Relaxed structures from a DFT study of the Σ57 (871)[-111] symmetric tilt grain boundary in fcc Ir

They can include metastable forms and reference structures, such as a clean host or a free molecule. Learned potentials proposed many of the starting structures, and made any amorphous part.

One form of the boundary (Ir132), relaxed in r2SCAN:
132
Lattice="6.6597 0 0 0 11.851 0 0 0 24.3724" pbc="T T T"
Ir 1.118 3.901 0.033
Ir 5.549 5.455 0.135
Ir 3.319 7.022 0.224
Ir 1.108 8.598 0.349
Ir 5.551 10.146 0.51
Ir 3.334 11.72 0.844
Ir 1.116 1.423 1.154
Ir 5.558 2.967 1.316
Ir 3.33 4.513 1.445
Ir 1.111 6.072 1.532
Ir 5.554 7.655 1.607
Ir 3.309 9.227 1.747
Ir 1.1 10.778 2.038
Ir 5.552 0.493 2.381
Ir 3.338 2.04 2.591
Ir 1.111 3.573 2.784
Ir 5.552 5.12 2.855
Ir 3.342 6.71 2.911
Ir 1.112 8.295 2.985
Ir 5.512 9.84 3.097
Ir 3.308 11.426 3.566
Ir 1.12 1.089 3.876
Ir 5.531 2.632 4.11
Ir 3.336 4.198 4.203
Ir 1.116 5.814 4.235
Ir 5.565 7.398 4.259
Ir 3.35 8.955 4.333
Ir 5.811 0.424 5.573
Ir 3.301 1.508 5.573
Ir 1.138 3.33 5.573
Ir 5.57 4.934 5.573
Ir 3.35 6.539 5.573
Ir 1.149 8.18 5.573
Ir 5.812 9.771 5.573
Ir 1.631 10.894 5.573
Ir 3.35 8.955 6.814
Ir 3.336 4.198 6.944
Ir 1.116 5.814 6.912
Ir 5.565 7.398 6.888
Ir 5.531 2.632 7.037
Ir 1.12 1.089 7.271
Ir 3.308 11.426 7.581
Ir 5.512 9.84 8.049
Ir 3.342 6.71 8.236
Ir 1.112 8.295 8.162
Ir 5.552 5.12 8.292
Ir 1.111 3.573 8.363
Ir 3.338 2.04 8.555
Ir 5.552 0.493 8.766
Ir 1.1 10.778 9.109
Ir 3.309 9.227 9.399
Ir 5.554 7.655 9.54
Ir 1.111 6.072 9.615
Ir 3.33 4.513 9.701
Ir 5.558 2.967 9.831
Ir 1.116 1.423 9.993
Ir 3.334 11.72 10.303
Ir 5.551 10.146 10.637
Ir 1.108 8.598 10.797
Ir 3.319 7.022 10.923
Ir 5.549 5.455 11.012
Ir 1.118 3.901 11.114
Ir 3.338 2.336 11.268
Ir 5.558 0.783 11.51
Ir 1.102 11.068 11.824
Ir 3.322 9.515 12.065
Ir 5.542 7.95 12.219
Ir 1.111 6.396 12.321
Ir 3.341 4.829 12.41
Ir 5.551 3.253 12.536
Ir 1.109 1.705 12.696
Ir 3.326 0.131 13.03
Ir 5.543 10.428 13.34
Ir 1.102 8.884 13.502
Ir 3.329 7.338 13.632
Ir 5.549 5.779 13.719
Ir 1.105 4.196 13.793
Ir 3.351 2.624 13.934
Ir 5.56 1.073 14.224
Ir 1.107 11.358 14.567
Ir 3.321 9.811 14.778
Ir 1.107 6.731 15.041
Ir 5.549 8.278 14.971
Ir 3.317 5.141 15.097
Ir 5.548 3.556 15.171
Ir 1.148 2.011 15.284
Ir 3.352 0.425 15.753
Ir 5.54 10.762 16.063
Ir 1.128 9.219 16.296
Ir 1.095 4.453 16.446
Ir 5.544 6.037 16.421
Ir 3.324 7.653 16.39
Ir 3.31 2.896 16.519
Ir 5.029 0.957 17.76
Ir 0.847 2.08 17.76
Ir 5.511 3.671 17.76
Ir 3.31 5.312 17.76
Ir 1.09 6.917 17.76
Ir 5.521 8.521 17.76
Ir 3.359 10.343 17.76
Ir 0.849 11.427 17.76
Ir 3.31 2.896 19
Ir 1.095 4.453 19.074
Ir 5.544 6.037 19.098
Ir 3.324 7.653 19.13
Ir 1.128 9.219 19.224
Ir 5.54 10.762 19.457
Ir 3.352 0.425 19.767
Ir 1.148 2.011 20.236
Ir 5.548 3.556 20.348
Ir 3.317 5.141 20.422
Ir 1.107 6.731 20.478
Ir 5.549 8.278 20.549
Ir 3.321 9.811 20.742
Ir 1.107 11.358 20.952
Ir 5.56 1.073 21.296
Ir 3.351 2.624 21.586
Ir 1.105 4.196 21.727
Ir 5.549 5.779 21.801
Ir 3.329 7.338 21.888
Ir 1.102 8.884 22.018
Ir 5.543 10.428 22.18
Ir 3.326 0.131 22.489
Ir 1.109 1.705 22.823
Ir 5.551 3.253 22.984
Ir 3.341 4.829 23.109
Ir 1.111 6.396 23.198
Ir 5.542 7.95 23.3
Ir 3.322 9.515 23.454
Ir 1.102 11.068 23.696
Ir 5.558 0.783 24.01
Ir 3.338 2.336 24.252

One form of the boundary (Ir132), relaxed in r2SCAN:
132
Lattice="6.6597 0 0 0 11.851 0 0 0 24.4027" pbc="T T T"
Ir 4.453 9.83 0.139
Ir 2.223 11.388 0.263
Ir 6.644 1.095 0.397
Ir 4.424 2.656 0.568
Ir 2.209 4.216 0.754
Ir 0.007 5.78 0.985
Ir 4.456 7.355 1.225
Ir 2.236 8.904 1.382
Ir 0.004 10.443 1.555
Ir 4.434 0.151 1.697
Ir 2.201 1.713 1.791
Ir 6.633 3.291 1.936
Ir 4.419 4.847 2.197
Ir 2.239 6.402 2.444
Ir 0.039 7.965 2.658
Ir 4.456 9.516 2.859
Ir 2.217 11.056 2.972
Ir 6.644 0.764 3.084
Ir 4.41 2.335 3.279
Ir 2.237 3.879 3.413
Ir 6.648 5.484 3.617
Ir 4.511 7.025 3.879
Ir 2.228 8.607 4.081
Ir 0 10.092 4.348
Ir 2.211 1.41 4.438
Ir 4.437 11.701 4.41
Ir 6.589 2.957 4.511
Ir 6.647 0.577 5.726
Ir 3.544 3.377 5.726
Ir 1.434 4.805 5.726
Ir 5.146 5.227 5.726
Ir 2.803 6.74 5.726
Ir 0.119 7.652 5.726
Ir 4.449 9.239 5.726
Ir 2.237 10.827 5.726
Ir 6.589 2.957 6.941
Ir 2.211 1.41 7.014
Ir 4.437 11.701 7.041
Ir 0 10.092 7.103
Ir 2.228 8.607 7.371
Ir 4.511 7.025 7.572
Ir 6.648 5.484 7.834
Ir 2.237 3.879 8.039
Ir 4.41 2.335 8.173
Ir 6.644 0.764 8.368
Ir 2.217 11.056 8.479
Ir 4.456 9.516 8.593
Ir 0.039 7.965 8.794
Ir 2.239 6.402 9.007
Ir 4.419 4.847 9.255
Ir 6.633 3.291 9.516
Ir 2.201 1.713 9.66
Ir 4.434 0.151 9.754
Ir 0.004 10.443 9.896
Ir 2.236 8.904 10.07
Ir 4.456 7.355 10.227
Ir 0.007 5.78 10.467
Ir 2.209 4.216 10.698
Ir 4.424 2.656 10.883
Ir 6.644 1.095 11.054
Ir 2.223 11.388 11.189
Ir 4.453 9.83 11.313
Ir 0.016 8.256 11.478
Ir 2.231 6.703 11.721
Ir 4.428 5.148 11.932
Ir 6.644 3.595 12.175
Ir 2.207 2.021 12.34
Ir 4.437 0.463 12.464
Ir 0.015 10.756 12.598
Ir 2.236 9.195 12.77
Ir 4.45 7.635 12.955
Ir 6.652 6.071 13.186
Ir 2.204 4.496 13.426
Ir 4.424 2.948 13.583
Ir 6.655 1.408 13.756
Ir 2.225 11.7 13.898
Ir 4.459 10.138 13.993
Ir 0.027 8.56 14.137
Ir 2.241 7.004 14.398
Ir 4.42 5.449 14.646
Ir 6.621 3.886 14.859
Ir 2.203 2.335 15.06
Ir 4.443 0.795 15.173
Ir 0.016 11.087 15.285
Ir 2.25 9.516 15.48
Ir 4.423 7.972 15.614
Ir 0.012 6.367 15.819
Ir 2.149 4.826 16.081
Ir 4.431 3.244 16.282
Ir 0 1.759 16.55
Ir 2.223 0.15 16.612
Ir 4.449 10.441 16.639
Ir 0.07 8.894 16.712
Ir 4.423 1.024 17.927
Ir 2.21 2.612 17.927
Ir 6.541 4.199 17.927
Ir 3.857 5.111 17.927
Ir 1.514 6.624 17.927
Ir 5.226 7.046 17.927
Ir 3.115 8.474 17.927
Ir 0.013 11.274 17.927
Ir 0.07 8.894 19.142
Ir 2.223 0.15 19.242
Ir 4.449 10.441 19.215
Ir 0 1.759 19.305
Ir 4.431 3.244 19.572
Ir 2.149 4.826 19.773
Ir 0.012 6.367 20.035
Ir 4.423 7.972 20.24
Ir 2.25 9.516 20.374
Ir 0.016 11.087 20.569
Ir 4.443 0.795 20.681
Ir 2.203 2.335 20.794
Ir 6.621 3.886 20.995
Ir 4.42 5.449 21.208
Ir 2.241 7.004 21.456
Ir 0.027 8.56 21.717
Ir 4.459 10.138 21.861
Ir 2.225 11.7 21.956
Ir 6.655 1.408 22.098
Ir 4.424 2.948 22.271
Ir 2.204 4.496 22.428
Ir 6.652 6.071 22.668
Ir 4.45 7.635 22.899
Ir 2.236 9.195 23.085
Ir 0.015 10.756 23.256
Ir 4.437 0.463 23.39
Ir 2.207 2.021 23.514
Ir 6.644 3.595 23.679
Ir 4.428 5.148 23.922
Ir 2.231 6.703 24.133
Ir 0.016 8.256 24.377

One form of the boundary (Ir132), relaxed in r2SCAN:
132
Lattice="6.6597 0 0 0 11.851 0 0 0 24.4485" pbc="T T T"
Ir 1.091 8.735 0.024
Ir 5.53 10.285 0.176
Ir 3.33 0 0.468
Ir 1.13 1.566 0.76
Ir 5.569 3.116 0.912
Ir 3.336 4.69 1.062
Ir 1.099 6.236 1.186
Ir 5.53 7.802 1.283
Ir 3.314 9.359 1.461
Ir 1.113 10.926 1.685
Ir 5.56 0.647 1.94
Ir 3.349 2.213 2.191
Ir 1.117 3.742 2.358
Ir 5.546 5.286 2.47
Ir 3.327 6.865 2.588
Ir 1.101 8.437 2.692
Ir 5.527 10.008 2.838
Ir 3.318 11.563 3.154
Ir 1.136 1.263 3.462
Ir 5.573 2.81 3.628
Ir 3.331 4.349 3.803
Ir 1.114 5.892 3.883
Ir 5.547 7.489 3.96
Ir 3.313 9.071 4.171
Ir 1.076 10.611 4.335
Ir 5.593 0.336 4.602
Ir 3.343 1.86 4.909
Ir 1.108 3.361 5.195
Ir 5.554 4.957 5.22
Ir 3.334 6.578 5.271
Ir 1.124 8.135 5.308
Ir 5.493 9.69 5.399
Ir 1.325 0.985 6.58
Ir 5.566 2.358 6.58
Ir 3.352 4.105 6.58
Ir 1.128 5.717 6.58
Ir 5.55 7.289 6.58
Ir 2.17 10.255 6.58
Ir 4.071 11.76 6.58
Ir 5.493 9.69 7.761
Ir 5.554 4.957 7.94
Ir 3.334 6.578 7.889
Ir 1.124 8.135 7.852
Ir 1.108 3.361 7.965
Ir 3.343 1.86 8.251
Ir 5.593 0.336 8.558
Ir 1.076 10.611 8.825
Ir 3.313 9.071 8.989
Ir 5.547 7.489 9.2
Ir 1.114 5.892 9.276
Ir 3.331 4.349 9.357
Ir 5.573 2.81 9.532
Ir 1.136 1.263 9.698
Ir 3.318 11.563 10.006
Ir 5.527 10.008 10.322
Ir 1.101 8.437 10.468
Ir 3.327 6.865 10.572
Ir 5.546 5.286 10.69
Ir 1.117 3.742 10.802
Ir 3.349 2.213 10.969
Ir 5.56 0.647 11.22
Ir 1.113 10.926 11.475
Ir 3.314 9.359 11.699
Ir 5.53 7.802 11.877
Ir 1.099 6.236 11.974
Ir 3.336 4.69 12.098
Ir 5.569 3.116 12.248
Ir 1.13 1.566 12.4
Ir 3.33 0 12.692
Ir 5.53 10.285 12.984
Ir 1.091 8.735 13.136
Ir 3.323 7.161 13.286
Ir 5.56 5.615 13.41
Ir 1.13 4.049 13.508
Ir 3.346 2.492 13.686
Ir 5.547 0.925 13.909
Ir 1.1 11.204 14.164
Ir 3.311 9.638 14.415
Ir 5.543 8.109 14.583
Ir 1.114 6.565 14.694
Ir 3.332 4.986 14.812
Ir 5.559 3.414 14.916
Ir 1.132 1.843 15.062
Ir 3.342 0.288 15.378
Ir 5.524 10.588 15.686
Ir 1.087 9.041 15.852
Ir 3.329 7.502 16.027
Ir 5.545 5.959 16.108
Ir 1.113 4.362 16.184
Ir 3.347 2.781 16.395
Ir 5.584 1.24 16.56
Ir 1.066 11.515 16.826
Ir 3.316 9.991 17.133
Ir 1.105 6.894 17.444
Ir 5.551 8.49 17.419
Ir 5.536 3.716 17.532
Ir 3.326 5.273 17.496
Ir 1.167 2.161 17.623
Ir 2.589 0.091 18.804
Ir 4.489 1.596 18.804
Ir 1.109 4.562 18.804
Ir 5.532 6.134 18.804
Ir 3.308 7.746 18.804
Ir 1.094 9.493 18.804
Ir 5.335 10.866 18.804
Ir 1.167 2.161 19.985
Ir 5.536 3.716 20.076
Ir 3.326 5.273 20.113
Ir 1.105 6.894 20.164
Ir 5.551 8.49 20.189
Ir 3.316 9.991 20.475
Ir 1.066 11.515 20.782
Ir 5.584 1.24 21.049
Ir 3.347 2.781 21.213
Ir 1.113 4.362 21.424
Ir 5.545 5.959 21.501
Ir 3.329 7.502 21.581
Ir 1.087 9.041 21.756
Ir 5.524 10.588 21.922
Ir 3.342 0.288 22.23
Ir 1.132 1.843 22.546
Ir 5.559 3.414 22.693
Ir 3.332 4.986 22.796
Ir 1.114 6.565 22.914
Ir 5.543 8.109 23.026
Ir 3.311 9.638 23.194
Ir 1.1 11.204 23.444
Ir 5.547 0.925 23.699
Ir 3.346 2.492 23.923
Ir 1.13 4.049 24.101
Ir 5.56 5.615 24.198
Ir 3.323 7.161 24.323

The cleaved cell (Ir132), relaxed in r2SCAN:
132
Lattice="6.6597 0 0 0 11.851 0 0 0 37.3724" pbc="T T F"
Ir 3.431 8.606 6.963
Ir 5.591 7.094 7.122
Ir 1.121 5.527 7.249
Ir 3.358 3.926 7.422
Ir 5.56 2.363 7.601
Ir 1.111 0.801 7.776
Ir 3.301 11.05 7.925
Ir 5.554 9.524 8.111
Ir 1.146 7.988 8.206
Ir 3.346 6.386 8.327
Ir 5.577 4.844 8.501
Ir 1.126 3.289 8.648
Ir 3.337 1.702 8.831
Ir 5.54 0.152 9.042
Ir 1.08 10.464 9.237
Ir 3.315 8.921 9.507
Ir 5.562 7.356 9.704
Ir 1.122 5.804 9.845
Ir 3.343 4.25 10.003
Ir 5.551 2.684 10.178
Ir 1.101 1.122 10.35
Ir 3.336 11.424 10.572
Ir 5.564 9.87 10.776
Ir 1.129 8.314 10.941
Ir 3.337 6.743 11.109
Ir 5.558 5.184 11.259
Ir 1.12 3.619 11.41
Ir 3.329 2.043 11.583
Ir 5.547 0.49 11.816
Ir 1.108 10.78 12.014
Ir 3.334 9.22 12.188
Ir 5.56 7.664 12.356
Ir 1.124 6.099 12.507
Ir 3.352 4.536 12.657
Ir 5.561 2.98 12.822
Ir 1.114 1.418 12.998
Ir 3.324 11.704 13.241
Ir 5.544 10.149 13.463
Ir 1.112 8.598 13.638
Ir 3.337 7.047 13.801
Ir 5.565 5.489 13.944
Ir 1.125 3.919 14.082
Ir 3.337 2.353 14.245
Ir 5.547 0.785 14.492
Ir 1.105 11.078 14.713
Ir 3.333 9.534 14.927
Ir 5.557 7.975 15.095
Ir 1.126 6.425 15.228
Ir 3.348 4.86 15.353
Ir 5.557 3.286 15.504
Ir 1.105 1.72 15.681
Ir 3.322 0.15 15.966
Ir 5.548 10.455 16.205
Ir 1.111 8.907 16.371
Ir 3.346 7.363 16.519
Ir 5.563 5.809 16.638
Ir 1.117 4.227 16.744
Ir 3.355 2.649 16.89
Ir 5.557 1.091 17.201
Ir 1.106 11.382 17.479
Ir 3.326 9.834 17.666
Ir 5.557 8.31 17.871
Ir 3.329 5.181 18.034
Ir 1.118 6.762 17.96
Ir 5.555 3.594 18.12
Ir 1.155 2.03 18.249
Ir 3.339 0.441 18.693
Ir 5.544 10.785 18.964
Ir 1.13 9.246 19.187
Ir 5.556 6.076 19.346
Ir 3.332 7.691 19.302
Ir 1.109 4.491 19.385
Ir 3.326 2.928 19.46
Ir 5.015 0.975 20.677
Ir 0.802 2.116 20.707
Ir 5.51 3.728 20.701
Ir 3.321 5.36 20.698
Ir 1.105 6.962 20.694
Ir 5.538 8.563 20.687
Ir 3.358 10.35 20.689
Ir 0.848 11.451 20.675
Ir 3.318 2.947 21.931
Ir 1.107 4.507 22.002
Ir 5.556 6.089 22.029
Ir 3.334 7.712 22.055
Ir 1.133 9.26 22.157
Ir 5.546 10.793 22.382
Ir 3.356 0.455 22.688
Ir 1.167 2.049 23.155
Ir 5.563 3.611 23.281
Ir 3.332 5.191 23.356
Ir 1.121 6.78 23.415
Ir 5.555 8.322 23.495
Ir 3.323 9.841 23.702
Ir 1.105 11.387 23.871
Ir 5.559 1.102 24.184
Ir 3.36 2.666 24.515
Ir 1.119 4.234 24.658
Ir 5.569 5.811 24.755
Ir 3.349 7.373 24.86
Ir 1.112 8.92 24.998
Ir 5.548 10.471 25.158
Ir 3.319 0.17 25.393
Ir 1.111 1.747 25.717
Ir 5.561 3.3 25.901
Ir 3.355 4.886 26.033
Ir 1.129 6.451 26.129
Ir 5.558 8 26.244
Ir 3.342 9.575 26.421
Ir 1.111 11.119 26.601
Ir 5.547 0.822 26.852
Ir 3.337 2.393 27.132
Ir 1.129 3.957 27.287
Ir 5.576 5.523 27.416
Ir 3.341 7.074 27.544
Ir 1.113 8.621 27.664
Ir 5.526 10.175 27.856
Ir 3.291 11.727 28.159
Ir 1.103 1.415 28.455
Ir 5.566 2.966 28.643
Ir 3.361 4.561 28.793
Ir 1.149 6.115 28.903
Ir 5.569 7.658 29.031
Ir 3.361 9.257 29.162
Ir 1.106 10.779 29.261
Ir 5.509 0.457 29.474
Ir 3.332 2.053 29.682
Ir 1.132 3.641 29.854
Ir 5.595 5.213 29.999
Ir 3.353 6.812 30.146
Ir 1.152 8.37 30.255
Ir 5.635 9.865 30.41

The cleaved cell (Ir132), relaxed in r2SCAN:
132
Lattice="6.6597 0 0 0 11.851 0 0 0 37.3724" pbc="T T F"
Ir 3.423 8.906 6.951
Ir 5.592 7.401 7.105
Ir 1.125 5.834 7.217
Ir 3.359 4.228 7.375
Ir 5.55 2.65 7.548
Ir 1.097 1.078 7.729
Ir 3.288 11.34 7.903
Ir 5.551 9.823 8.101
Ir 1.145 8.293 8.194
Ir 3.347 6.683 8.301
Ir 5.581 5.14 8.458
Ir 1.123 3.582 8.596
Ir 3.326 1.994 8.77
Ir 5.528 0.45 9.024
Ir 1.076 10.761 9.244
Ir 3.318 9.219 9.503
Ir 5.56 7.66 9.689
Ir 1.122 6.107 9.814
Ir 3.348 4.551 9.954
Ir 5.554 2.99 10.111
Ir 1.1 1.428 10.287
Ir 3.324 11.72 10.551
Ir 5.555 10.163 10.774
Ir 1.124 8.612 10.936
Ir 3.333 7.04 11.087
Ir 5.562 5.487 11.218
Ir 1.123 3.919 11.347
Ir 3.332 2.339 11.504
Ir 5.546 0.777 11.766
Ir 1.099 11.069 11.997
Ir 3.324 9.519 12.182
Ir 5.555 7.955 12.348
Ir 1.127 6.401 12.48
Ir 3.354 4.834 12.602
Ir 5.555 3.264 12.748
Ir 1.1 1.703 12.924
Ir 3.318 0.133 13.226
Ir 5.538 10.436 13.481
Ir 1.104 8.889 13.649
Ir 3.342 7.357 13.801
Ir 5.559 5.801 13.909
Ir 1.117 4.216 14.004
Ir 3.361 2.64 14.151
Ir 5.559 1.082 14.454
Ir 1.11 11.371 14.742
Ir 3.327 9.824 14.947
Ir 5.555 8.296 15.144
Ir 1.116 6.751 15.229
Ir 3.327 5.169 15.299
Ir 5.556 3.585 15.381
Ir 1.154 2.025 15.504
Ir 3.336 0.438 15.953
Ir 5.541 10.77 16.227
Ir 1.13 9.228 16.448
Ir 1.109 4.476 16.647
Ir 5.558 6.066 16.613
Ir 3.332 7.673 16.571
Ir 3.322 2.923 16.722
Ir 5.027 0.942 17.95
Ir 0.828 11.418 17.945
Ir 0.802 2.086 17.961
Ir 5.514 3.702 17.959
Ir 3.32 5.339 17.962
Ir 1.103 6.955 17.963
Ir 5.532 8.546 17.96
Ir 3.381 10.39 17.957
Ir 3.323 2.921 19.193
Ir 1.108 4.481 19.264
Ir 5.559 6.071 19.296
Ir 3.334 7.685 19.337
Ir 1.135 9.242 19.455
Ir 5.547 10.775 19.685
Ir 3.349 0.437 19.967
Ir 1.162 2.029 20.413
Ir 5.556 3.594 20.539
Ir 3.332 5.172 20.624
Ir 1.122 6.754 20.698
Ir 5.56 8.295 20.789
Ir 3.33 9.826 20.996
Ir 1.11 11.378 21.163
Ir 5.564 1.087 21.447
Ir 3.361 2.645 21.76
Ir 1.119 4.227 21.906
Ir 5.562 5.807 22.008
Ir 3.348 7.361 22.123
Ir 1.115 8.903 22.266
Ir 5.554 10.449 22.431
Ir 3.328 0.143 22.688
Ir 1.107 1.712 22.978
Ir 5.563 3.278 23.159
Ir 3.354 4.851 23.307
Ir 1.13 6.419 23.424
Ir 5.558 7.968 23.556
Ir 3.331 9.524 23.736
Ir 1.101 11.067 23.931
Ir 5.55 0.772 24.169
Ir 3.343 2.344 24.418
Ir 1.132 3.91 24.58
Ir 5.575 5.47 24.723
Ir 3.343 7.031 24.868
Ir 1.118 8.593 25.019
Ir 5.55 10.147 25.191
Ir 3.329 11.706 25.392
Ir 1.117 1.418 25.629
Ir 5.559 2.974 25.824
Ir 3.349 4.55 25.984
Ir 1.123 6.114 26.118
Ir 5.562 7.673 26.259
Ir 3.35 9.239 26.436
Ir 1.124 10.793 26.61
Ir 5.553 0.5 26.823
Ir 3.328 2.055 27.056
Ir 1.118 3.619 27.222
Ir 5.568 5.18 27.38
Ir 3.348 6.736 27.533
Ir 1.125 8.283 27.676
Ir 5.536 9.847 27.873
Ir 3.302 11.392 28.158
Ir 1.103 1.076 28.369
Ir 5.565 2.628 28.571
Ir 3.353 4.219 28.747
Ir 1.145 5.772 28.883
Ir 5.57 7.315 29.042
Ir 3.366 8.916 29.174
Ir 1.114 10.453 29.278
Ir 5.523 0.123 29.47
Ir 3.337 1.726 29.627
Ir 1.127 3.293 29.799
Ir 5.588 4.858 29.964
Ir 3.347 6.46 30.133
Ir 1.153 8.023 30.26
Ir 5.649 9.523 30.421
